Relaxed structures: R3m InSe(0001) on P63/mmc MoTe2(0001)

3 cells of InSe(0001) on 4 of MoTe2(0001), with [1-100] along [11-20]; the film is strained by +1.8% and +1.8% in the plane and −1.2% along its normal. The learned potential PET-MAD placed the film on the substrate, for up to three pairs of terminations. DFT then relaxed up to 6 Å on each side of the interface, with the rest of the substrate held and the rest of the film rigid, and the same atoms of each slab alone.

The strained slab of R3m InSe(0001) alone (18 In and 18 Se atoms), relaxed in r2SCAN+rVV10:
36
Lattice="7.0916 0 0 -3.5458 6.1415 0 0 0 35.84" pbc="T T F"
Se 4.806 0.111 6.957
Se 1.261 2.158 6.957
Se -2.285 4.206 6.957
In 0.078 0.112 8.189
In 3.624 2.159 8.189
In 0.078 4.206 8.189
In 0.071 0.118 10.986
In 3.617 2.165 10.986
In 0.071 4.213 10.986
Se 4.798 0.119 12.212
Se 1.252 2.166 12.212
Se -2.294 4.213 12.212
Se 2.436 0.123 15.293
Se -1.11 2.17 15.293
Se 2.436 4.217 15.293
In 4.8 0.123 16.522
In 1.254 2.17 16.522
In -2.292 4.217 16.522
In 4.798 0.119 19.315
In 1.252 2.166 19.315
In -2.294 4.213 19.315
Se 2.434 0.119 20.545
Se -1.112 2.166 20.545
Se 2.434 4.213 20.545
Se 0.072 0.123 23.626
Se 3.618 2.17 23.626
Se 0.072 4.217 23.626
In 2.436 0.123 24.855
In -1.11 2.17 24.855
In 2.436 4.217 24.855
In 2.44 0.118 27.65
In -1.105 2.165 27.65
In 2.44 4.212 27.65
Se 0.077 0.119 28.883
Se 3.622 2.166 28.883
Se 0.077 4.213 28.883
